Relaxed structures from a DFT study of interstitial H in a stack of monoclinic HfO2(001) between TiN(111) electrodes

They can include metastable forms and reference structures, such as a clean host or a free molecule. Learned potentials proposed many of the starting structures, and made any amorphous part.

A periodic cell (HHf72N60O144Ti80, net moment 0.4 μB), relaxed in r2SCAN:
357
Lattice="15.3412 0 0 0 10.3626 0 -0.6477 1.15 25.4566" pbc="T T T"
Ti 14.106 2.768 -0.001
Ti 6.427 5.368 0
Ti 4.858 7.957 0.018
Ti 9.408 0.08 0.136
Ti 0.285 0.211 0.079
Ti 6.445 0.163 0.08
Ti 1.742 2.714 0.11
Ti 4.879 2.697 0.063
Ti 7.955 2.778 0.093
Ti 9.415 5.328 0.113
Ti 0.243 5.398 0.1
Ti 1.742 7.932 0.117
Ti 7.901 7.946 0.07
N 1.854 0.993 1.138
N 11.031 1.012 1.131
N 14.078 1.044 1.133
N 3.342 3.591 1.135
N 6.399 3.626 1.138
N 12.551 3.642 1.121
N 1.835 6.176 1.113
N 4.852 6.187 1.125
N 11.024 6.194 1.103
N 14.037 6.232 1.135
N 0.232 8.801 1.145
N 12.53 8.818 1.105
N 4.854 1 1.154
N 7.933 1.027 1.225
N 0.261 3.613 1.155
N 9.492 3.591 1.17
N 7.928 6.201 1.177
N 9.475 8.74 1.183
N 3.327 8.768 1.159
N 6.407 8.768 1.174
Ti 3.334 1.837 2.334
Ti 12.559 1.872 2.286
Ti 1.826 4.481 2.335
Ti 4.864 4.457 2.3
Ti 11.032 4.472 2.311
Ti 14.056 4.474 2.308
Ti 3.329 7.023 2.311
Ti 12.539 7.044 2.273
Ti 9.47 7.074 2.349
Ti 4.868 9.643 2.337
Ti 1.815 9.652 2.338
Ti 11.02 9.652 2.339
Ti 14.053 9.653 2.302
Ti 0.277 1.875 2.381
Ti 6.422 1.888 2.38
Ti 9.455 1.902 2.372
Ti 7.918 4.473 2.369
Ti 6.41 7.035 2.363
Ti 0.253 7.07 2.363
Ti 7.939 9.635 2.393
N 12.535 0.164 3.561
N 1.8 2.724 3.596
N 4.861 2.733 3.582
N 7.944 2.749 3.617
N 14.062 2.748 3.566
N 11.018 2.753 3.578
N 0.262 5.323 3.579
N 3.329 5.322 3.578
N 6.396 5.326 3.588
N 9.481 5.328 3.6
N 12.535 5.347 3.558
N 1.799 7.902 3.591
N 4.865 7.907 3.58
N 7.942 7.912 3.613
N 11.012 7.927 3.584
N 14.056 7.932 3.559
N 0.259 10.5 3.583
N 3.327 10.498 3.587
N 6.399 10.508 3.599
N 9.486 10.511 3.607
Ti 1.785 0.987 4.848
Ti 4.854 0.987 4.824
Ti 7.935 1.024 4.835
Ti 11.014 1.038 4.827
Ti 14.072 1.018 4.812
Ti 0.269 3.616 4.804
Ti 3.321 3.578 4.808
Ti 6.405 3.596 4.825
Ti 12.535 3.606 4.817
Ti 1.778 6.17 4.842
Ti 4.846 6.163 4.807
Ti 7.937 6.212 4.836
Ti 11.002 6.215 4.843
Ti 14.077 6.208 4.803
Ti 0.273 8.791 4.797
Ti 3.319 8.756 4.821
Ti 6.402 8.777 4.833
Ti 12.542 8.781 4.821
Ti 9.466 3.608 4.862
Ti 9.466 8.787 4.872
N 0.263 1.839 6.023
N 3.331 1.845 6.025
N 6.401 1.852 6.017
N 9.493 1.881 6.015
N 12.507 1.925 6.023
N 1.806 4.424 6.026
N 4.847 4.481 5.995
N 11.012 4.478 6.032
N 14.08 4.463 5.998
N 0.261 7.021 6.02
N 3.332 7.026 6.024
N 6.393 7.031 6.016
N 9.489 7.057 6.021
N 12.509 7.099 6.034
N 1.802 9.605 6.029
N 14.091 9.636 5.993
N 4.843 9.66 5.998
N 11.016 9.65 6.023
N 7.923 4.457 6.052
N 7.915 9.634 6.055
Ti 1.788 2.7 7.139
Ti 14.083 2.701 7.089
Ti 4.899 2.767 7.067
Ti 6.401 5.283 7.124
Ti 9.463 5.359 7.133
Ti 12.611 5.35 7.071
Ti 1.781 7.875 7.142
Ti 4.902 7.946 7.069
Ti 14.089 7.888 7.094
Ti 6.399 10.467 7.123
Ti 9.472 10.548 7.124
Ti 12.597 10.541 7.072
Ti 7.93 2.687 7.204
Ti 0.255 5.243 7.151
Ti 3.345 5.293 7.175
Ti 7.934 7.862 7.196
Ti 0.246 10.421 7.156
Ti 3.345 10.473 7.178
Ti 11.015 2.806 7.258
Ti 11.009 7.982 7.255
H 11.04 0.881 8.039
O 13.972 1.054 8.428
O 3.351 3.428 8.388
O 13.945 6.23 8.438
O 3.349 8.61 8.388
O 6.257 3.535 8.46
O 6.269 8.715 8.458
O 7.929 0.877 8.555
O 0.432 3.522 8.551
O 7.92 6.064 8.55
O 0.424 8.714 8.553
O 11.186 2.89 9.316
O 11.197 8.066 9.279
Hf 4.226 1.768 9.638
Hf 4.22 6.949 9.638
Hf 9.49 1.912 9.698
Hf 9.514 7.062 9.684
Hf 2.161 4.518 9.803
Hf 2.156 9.697 9.806
Hf 15.004 2.074 9.867
Hf 7.276 4.523 9.941
Hf 12.238 4.481 9.876
Hf 15.006 7.243 9.861
Hf 12.247 9.648 9.895
Hf 7.283 9.698 9.94
O 5.593 0.489 10.316
O 5.589 5.675 10.321
O 10.638 5.561 10.414
O 10.61 10.713 10.374
O 0.563 5.573 10.457
O 0.562 10.761 10.457
O 13.771 3.4 10.836
O 13.774 8.58 10.836
O 8.736 8.523 10.947
O 3.537 3.314 10.974
O 8.737 3.346 10.957
O 3.534 8.495 10.975
O 3.153 0.714 11.182
O 8.279 0.781 11.239
O 13.483 0.828 11.195
O 3.152 5.895 11.188
O 8.282 5.955 11.241
O 13.493 6.014 11.203
O 0.984 3.201 11.394
O 0.983 8.386 11.396
O 6.304 3.55 11.598
O 6.306 8.731 11.601
O 11.483 3.675 11.872
O 11.482 8.845 11.854
Hf 4.722 4.781 12.135
Hf 14.915 4.777 12.136
Hf 4.721 9.96 12.132
Hf 14.915 9.959 12.134
Hf 9.839 4.819 12.226
Hf 9.832 9.995 12.213
Hf 2.428 2.208 12.545
Hf 2.425 7.389 12.549
Hf 7.557 2.235 12.582
Hf 12.676 2.229 12.562
Hf 7.562 7.416 12.578
Hf 12.679 7.404 12.569
O 5.948 1.006 12.946
O 11.024 1.092 12.938
O 5.953 6.185 12.949
O 0.877 0.897 12.997
O 0.876 6.077 13.001
O 11.031 6.273 12.96
O 4.019 3.317 13.523
O 14.263 3.28 13.497
O 4.019 8.499 13.524
O 14.263 8.461 13.501
O 9.132 3.316 13.574
O 9.137 8.497 13.574
O 13.811 0.63 13.809
O 3.573 0.678 13.781
O 8.679 0.675 13.823
O 13.81 5.812 13.815
O 3.577 5.862 13.787
O 8.684 5.861 13.832
O 1.606 3.032 14.277
O 1.606 8.212 14.281
O 6.741 3.006 14.356
O 6.745 8.184 14.357
O 11.96 2.874 14.496
O 11.96 8.059 14.496
Hf 0.005 1.751 14.763
Hf 5.12 1.774 14.767
Hf 10.247 1.773 14.802
Hf 0.002 6.935 14.769
Hf 5.124 6.957 14.771
Hf 10.25 6.956 14.813
Hf 2.889 4.378 15.177
Hf 8.013 4.376 15.212
Hf 13.134 4.358 15.218
Hf 13.137 9.54 15.219
Hf 2.889 9.558 15.178
Hf 8.014 9.557 15.212
O 11.431 5.461 15.527
O 11.431 10.638 15.515
O 1.27 5.585 15.584
O 6.367 5.568 15.575
O 6.366 10.742 15.568
O 1.265 10.755 15.579
O 4.451 3.262 16.138
O 14.704 3.251 16.147
O 4.452 8.442 16.141
O 9.582 3.263 16.18
O 9.585 8.442 16.19
O 14.707 8.432 16.16
O 4.003 5.904 16.424
O 9.11 5.914 16.437
O 14.234 5.916 16.435
O 4 11.086 16.406
O 9.11 11.093 16.415
O 14.237 11.093 16.428
O 2.099 3.622 16.988
O 7.2 3.605 17.002
O 2.104 8.802 17.002
O 7.212 8.787 17.018
O 12.406 3.717 17.13
O 12.405 8.897 17.129
Hf 0.46 4.817 17.407
Hf 5.563 4.798 17.402
Hf 10.683 4.805 17.415
Hf 0.457 9.99 17.412
Hf 5.558 9.974 17.394
Hf 10.675 9.975 17.402
Hf 3.325 2.212 17.807
Hf 8.451 2.211 17.82
Hf 13.591 2.212 17.835
Hf 3.325 7.388 17.824
Hf 8.458 7.392 17.844
Hf 13.583 7.398 17.854
O 11.859 1.125 18.096
O 11.854 6.326 18.113
O 1.674 1.05 18.171
O 6.819 0.987 18.218
O 1.683 6.218 18.197
O 6.819 6.177 18.229
O -0.195 3.336 18.775
O 4.889 3.32 18.763
O 10.009 3.31 18.779
O -0.195 8.516 18.807
O 4.891 8.498 18.768
O 10.013 8.505 18.808
O 9.549 5.844 19.041
O 4.442 11.041 19.024
O 9.528 11.013 19.006
O 4.449 5.862 19.064
O 14.676 5.861 19.057
O 14.672 11.028 19.058
O 2.54 2.949 19.636
O 7.626 2.976 19.608
O 2.538 8.119 19.659
O 7.64 8.145 19.656
O 12.874 2.818 19.756
O 12.855 8.025 19.783
Hf 11.148 1.721 19.99
Hf 6.013 1.759 20.019
Hf 6.03 6.931 20.045
Hf 11.134 6.928 20.03
Hf 0.884 1.783 20.054
Hf 0.876 6.966 20.075
Hf 3.726 4.381 20.43
Hf 8.904 4.352 20.439
Hf 14.02 4.375 20.445
Hf 3.732 9.567 20.413
Hf 8.876 9.585 20.449
Hf 14.026 9.559 20.482
O 12.311 5.454 20.67
O 12.314 10.609 20.703
O 2.104 5.562 20.818
O 2.109 10.733 20.781
O 7.288 5.584 20.951
O 7.245 10.764 20.965
O 10.549 3.29 21.32
O 0.208 3.229 21.417
O 5.294 3.229 21.373
O 5.316 8.42 21.373
O 10.454 8.457 21.408
O 0.195 8.399 21.483
O 4.87 11.058 21.635
O 9.948 11.065 21.551
O 4.914 5.836 21.714
O -0.269 5.86 21.709
O 9.95 5.878 21.658
O -0.265 11.046 21.692
O 8.101 3.464 22.168
O 2.932 3.66 22.236
O 7.996 8.71 22.294
O 2.99 8.876 22.266
O 13.268 3.839 22.369
O 13.277 9.065 22.5
Hf 6.435 4.591 22.62
Hf 1.272 4.753 22.72
Hf 11.527 4.776 22.68
Hf 1.318 9.947 22.741
Hf 6.316 9.858 22.659
Hf 11.453 9.928 22.698
Hf 14.046 2.041 22.859
Hf 4.033 2.145 22.944
Hf 9.679 2.298 22.943
Hf 4.103 7.324 22.93
Hf 14.084 7.26 22.915
Hf 9.395 7.451 22.94
O 12.113 1.471 23.103
O 12.178 6.615 23.168
O 2.264 1.256 23.331
O 2.477 6.274 23.322
O 5.667 3.12 24.069
O 5.72 8.304 24.089
O -0.119 3.067 24.191
O 7.354 5.627 24.154
O 4.53 10.797 24.234
O 7.255 10.784 24.236
O 10.123 10.93 24.236
O 8.72 2.957 24.543
Ti 11.931 1.301 25.249
Ti 2.655 6.412 25.335
Ti 11.923 6.495 25.27
Ti 2.682 1.193 25.356
Ti 10.385 3.894 25.42
Ti 10.343 9.103 25.411
Ti 13.433 9.128 25.408

A periodic cell (HHf72N60O144Ti80, net moment 0.4 μB), relaxed in r2SCAN:
357
Lattice="15.3412 0 0 0 10.3626 0 -0.6477 1.15 25.4566" pbc="T T T"
Ti 4.86 7.96 0.015
Ti 9.409 0.084 0.137
Ti 0.285 0.217 0.078
Ti 6.449 0.166 0.077
Ti 1.744 2.72 0.108
Ti 4.88 2.701 0.058
Ti 7.958 2.782 0.092
Ti 9.417 5.332 0.113
Ti 0.245 5.403 0.1
Ti 1.743 7.937 0.116
Ti 7.904 7.948 0.067
N 1.855 0.998 1.135
N 4.856 1.003 1.15
N 11.033 1.016 1.131
N 14.078 1.05 1.133
N 3.344 3.596 1.131
N 6.402 3.629 1.136
N 12.552 3.647 1.122
N 1.836 6.181 1.113
N 4.854 6.191 1.122
N 11.026 6.198 1.106
N 14.038 6.237 1.136
N 0.232 8.806 1.144
N 12.531 8.823 1.105
N 7.937 1.031 1.224
N 0.261 3.618 1.154
N 9.495 3.595 1.17
N 7.931 6.205 1.175
N 9.477 8.743 1.183
N 3.329 8.772 1.155
N 6.41 8.772 1.172
Ti 3.337 1.841 2.33
Ti 12.56 1.876 2.287
Ti 1.828 4.484 2.332
Ti 4.867 4.461 2.297
Ti 11.035 4.479 2.311
Ti 14.056 4.479 2.31
Ti 3.332 7.027 2.306
Ti 12.54 7.05 2.276
Ti 4.869 9.646 2.334
Ti 1.818 9.654 2.336
Ti 11.022 9.658 2.339
Ti 14.055 9.658 2.3
Ti 0.277 1.88 2.381
Ti 6.423 1.891 2.375
Ti 9.458 1.906 2.374
Ti 7.921 4.478 2.367
Ti 6.413 7.039 2.36
Ti 0.253 7.076 2.362
Ti 9.473 7.078 2.352
Ti 7.942 9.638 2.392
N 12.536 0.17 3.561
N 1.805 2.727 3.59
N 4.864 2.737 3.578
N 7.945 2.754 3.614
N 11.019 2.757 3.58
N 14.065 2.755 3.564
N 0.264 5.329 3.577
N 3.333 5.327 3.574
N 6.398 5.33 3.585
N 9.483 5.334 3.6
N 12.536 5.353 3.562
N 1.8 7.908 3.588
N 4.867 7.911 3.576
N 7.944 7.915 3.611
N 11.014 7.93 3.586
N 14.056 7.938 3.559
N 0.261 10.507 3.581
N 3.33 10.502 3.582
N 6.401 10.512 3.595
N 9.489 10.515 3.607
Ti 1.793 0.994 4.839
Ti 4.856 0.992 4.821
Ti 7.937 1.031 4.832
Ti 11.013 1.037 4.841
Ti 14.071 1.033 4.811
Ti 0.276 3.618 4.8
Ti 3.322 3.582 4.804
Ti 6.408 3.601 4.82
Ti 12.531 3.604 4.818
Ti 1.782 6.177 4.833
Ti 4.851 6.17 4.804
Ti 7.937 6.215 4.832
Ti 14.077 6.211 4.807
Ti 0.271 8.8 4.798
Ti 3.322 8.76 4.817
Ti 6.407 8.781 4.828
Ti 12.539 8.789 4.82
Ti 9.467 3.617 4.86
Ti 11.009 6.214 4.855
Ti 9.469 8.789 4.87
N 0.286 1.836 6.013
N 3.335 1.848 6.021
N 6.4 1.855 6.012
N 9.485 1.881 6.018
N 12.5 1.93 6.038
N 1.813 4.428 6.017
N 4.851 4.485 5.992
N 7.921 4.462 6.049
N 11.015 4.478 6.041
N 14.089 4.469 5.992
N 0.267 7.031 6.013
N 3.336 7.03 6.018
N 6.394 7.035 6.011
N 9.494 7.062 6.024
N 12.511 7.117 6.039
N 1.81 9.612 6.025
N 4.846 9.663 5.993
N 11.014 9.664 6.033
N 14.08 9.651 5.997
N 7.922 9.64 6.052
Ti 1.804 2.705 7.139
Ti 14.113 2.705 7.067
Ti 4.901 2.769 7.063
Ti 0.278 5.26 7.139
Ti 6.405 5.291 7.124
Ti 9.459 5.367 7.133
Ti 12.62 5.369 7.08
Ti 1.79 7.876 7.138
Ti 4.903 7.949 7.066
Ti 14.099 7.902 7.091
Ti 0.257 10.429 7.149
Ti 6.401 10.467 7.119
Ti 9.457 10.543 7.132
Ti 12.613 10.545 7.075
Ti 7.922 2.689 7.198
Ti 10.969 2.8 7.239
Ti 3.348 5.298 7.171
Ti 7.93 7.863 7.195
Ti 3.351 10.477 7.178
Ti 11.011 8.009 7.268
H 12.971 3.832 8.164
O 13.959 1.066 8.432
O 3.355 3.434 8.389
O 13.996 6.263 8.412
O 3.353 8.61 8.383
O 7.919 0.877 8.549
O 0.43 3.526 8.546
O 6.263 3.534 8.456
O 0.431 8.715 8.548
O 6.267 8.716 8.456
O 7.915 6.064 8.553
O 11.194 2.867 9.291
O 11.2 8.045 9.298
Hf 4.223 1.769 9.637
Hf 4.221 6.948 9.638
Hf 9.509 1.874 9.683
Hf 9.504 7.066 9.687
Hf 2.155 4.52 9.8
Hf 2.16 9.702 9.799
Hf 15.008 2.064 9.864
Hf 7.277 4.515 9.941
Hf 12.195 4.472 9.938
Hf 15.015 7.26 9.867
Hf 12.23 9.648 9.876
Hf 7.274 9.7 9.941
O 5.589 0.492 10.32
O 5.585 5.668 10.319
O 10.611 5.566 10.44
O 10.626 10.724 10.406
O 0.555 5.575 10.455
O 0.562 10.758 10.459
O 13.765 3.389 10.84
O 13.769 8.575 10.839
O 8.735 3.341 10.948
O 8.729 8.522 10.948
O 3.529 3.315 10.973
O 3.531 8.496 10.972
O 3.15 0.715 11.183
O 8.278 0.771 11.238
O 13.487 0.825 11.2
O 3.149 5.896 11.185
O 8.266 5.953 11.248
O 13.472 6 11.198
O 0.978 3.203 11.394
O 0.98 8.386 11.398
O 6.299 3.545 11.596
O 6.297 8.729 11.599
O 11.473 3.672 11.865
O 11.471 8.837 11.866
Hf 4.717 4.778 12.131
Hf 14.909 4.773 12.131
Hf 4.714 9.96 12.132
Hf 14.909 9.955 12.134
Hf 9.811 4.817 12.238
Hf 9.83 9.99 12.221
Hf 2.422 2.207 12.544
Hf 2.422 7.387 12.547
Hf 7.555 2.23 12.574
Hf 12.677 2.218 12.566
Hf 7.55 7.418 12.579
Hf 12.669 7.401 12.569
O 5.946 1.002 12.947
O 11.023 1.09 12.949
O 5.945 6.184 12.95
O 0.871 0.896 12.997
O 0.869 6.077 12.997
O 11.025 6.259 12.968
O 4.015 3.315 13.522
O 14.258 3.276 13.497
O 4.014 8.497 13.524
O 14.256 8.459 13.502
O 9.127 3.309 13.576
O 9.129 8.49 13.579
O 13.804 0.629 13.811
O 3.569 0.677 13.78
O 8.677 0.671 13.825
O 13.807 5.808 13.812
O 3.57 5.859 13.786
O 8.675 5.856 13.836
O 1.602 3.029 14.278
O 1.601 8.209 14.281
O 6.738 3.003 14.352
O 6.737 8.184 14.359
O 11.954 2.876 14.493
O 11.955 8.054 14.5
Hf 0.001 1.748 14.764
Hf 5.117 1.772 14.765
Hf 10.243 1.77 14.806
Hf -0.002 6.932 14.766
Hf 5.117 6.954 14.771
Hf 10.245 6.951 14.816
Hf 2.885 4.375 15.176
Hf 8.005 4.371 15.215
Hf 13.131 4.356 15.219
Hf 13.132 9.536 15.221
Hf 2.885 9.556 15.178
Hf 8.009 9.553 15.214
O 11.428 5.459 15.532
O 11.428 10.636 15.518
O 1.265 5.582 15.582
O 6.362 5.565 15.575
O 6.363 10.741 15.569
O 1.261 10.753 15.579
O 14.7 3.249 16.147
O 4.447 3.261 16.137
O 4.447 8.44 16.141
O 9.577 3.261 16.182
O 9.582 8.44 16.193
O 14.704 8.43 16.16
O 3.998 5.903 16.423
O 9.106 5.911 16.439
O 14.23 5.915 16.434
O 3.997 11.085 16.405
O 9.107 11.09 16.417
O 14.233 11.091 16.428
O 2.096 3.622 16.988
O 7.194 3.601 17.003
O 2.101 8.8 17.002
O 7.207 8.785 17.02
O 12.403 3.714 17.131
O 12.402 8.895 17.131
Hf 0.457 4.816 17.406
Hf 5.558 4.798 17.402
Hf 10.68 4.804 17.417
Hf 0.454 9.988 17.412
Hf 5.554 9.973 17.394
Hf 10.672 9.973 17.405
Hf 3.322 2.21 17.806
Hf 8.448 2.209 17.821
Hf 13.588 2.21 17.836
Hf 3.322 7.387 17.823
Hf 8.455 7.391 17.846
Hf 13.581 7.396 17.855
O 11.857 1.124 18.097
O 11.851 6.325 18.114
O 1.67 1.049 18.17
O 6.816 0.985 18.219
O 1.679 6.218 18.195
O 6.816 6.175 18.229
O -0.198 3.335 18.774
O 4.886 3.319 18.763
O 10.006 3.309 18.781
O -0.198 8.515 18.807
O 4.888 8.497 18.768
O 10.01 8.504 18.81
O 9.547 5.843 19.042
O 4.439 11.041 19.023
O 9.526 11.012 19.006
O 4.446 5.861 19.062
O 14.674 5.859 19.056
O 14.67 11.027 19.058
O 2.538 2.948 19.635
O 7.623 2.975 19.608
O 2.535 8.118 19.659
O 7.638 8.144 19.657
O 12.873 2.816 19.758
O 12.854 8.022 19.785
Hf 11.145 1.721 19.992
Hf 6.01 1.758 20.018
Hf 6.027 6.93 20.045
Hf 11.131 6.927 20.032
Hf 0.882 1.782 20.053
Hf 0.873 6.966 20.074
Hf 3.724 4.38 20.429
Hf 8.902 4.351 20.44
Hf 14.018 4.374 20.445
Hf 3.73 9.566 20.413
Hf 8.874 9.584 20.45
Hf 14.024 9.558 20.483
O 12.308 5.452 20.668
O 12.311 10.606 20.702
O 2.101 5.56 20.815
O 2.106 10.732 20.779
O 7.286 5.583 20.95
O 7.244 10.764 20.964
O 10.548 3.29 21.321
O 0.206 3.229 21.416
O 5.293 3.229 21.372
O 5.316 8.421 21.372
O 10.453 8.457 21.409
O 0.194 8.398 21.483
O 4.869 11.058 21.633
O 9.945 11.065 21.552
O 4.912 5.837 21.712
O -0.271 5.86 21.708
O 9.948 5.878 21.659
O -0.267 11.046 21.691
O 8.099 3.464 22.168
O 2.931 3.66 22.235
O 7.995 8.711 22.294
O 2.989 8.877 22.265
O 13.267 3.84 22.37
O 13.276 9.066 22.501
Hf 6.434 4.593 22.62
Hf 1.271 4.754 22.718
Hf 11.526 4.776 22.681
Hf 1.317 9.948 22.74
Hf 6.316 9.86 22.659
Hf 11.452 9.928 22.699
Hf 14.045 2.042 22.86
Hf 4.033 2.146 22.942
Hf 9.679 2.299 22.944
Hf 4.103 7.325 22.929
Hf 14.081 7.259 22.915
Hf 9.396 7.453 22.941
O 12.111 1.473 23.1
O 12.175 6.617 23.166
O 2.265 1.257 23.329
O 2.477 6.275 23.319
O 5.669 3.121 24.067
O 5.722 8.306 24.088
O -0.118 3.07 24.189
O 7.356 5.63 24.152
O 4.532 10.799 24.233
O 7.257 10.787 24.234
O 10.124 10.933 24.237
O 8.722 2.961 24.544
Ti 11.932 1.305 25.249
Ti 2.655 6.415 25.333
Ti 11.925 6.499 25.271
Ti 2.685 1.197 25.354
Ti 10.387 3.898 25.421
Ti 10.345 9.105 25.412
Ti 13.433 9.132 25.407
Ti 13.46 3.923 25.453
Ti 5.781 6.52 25.453
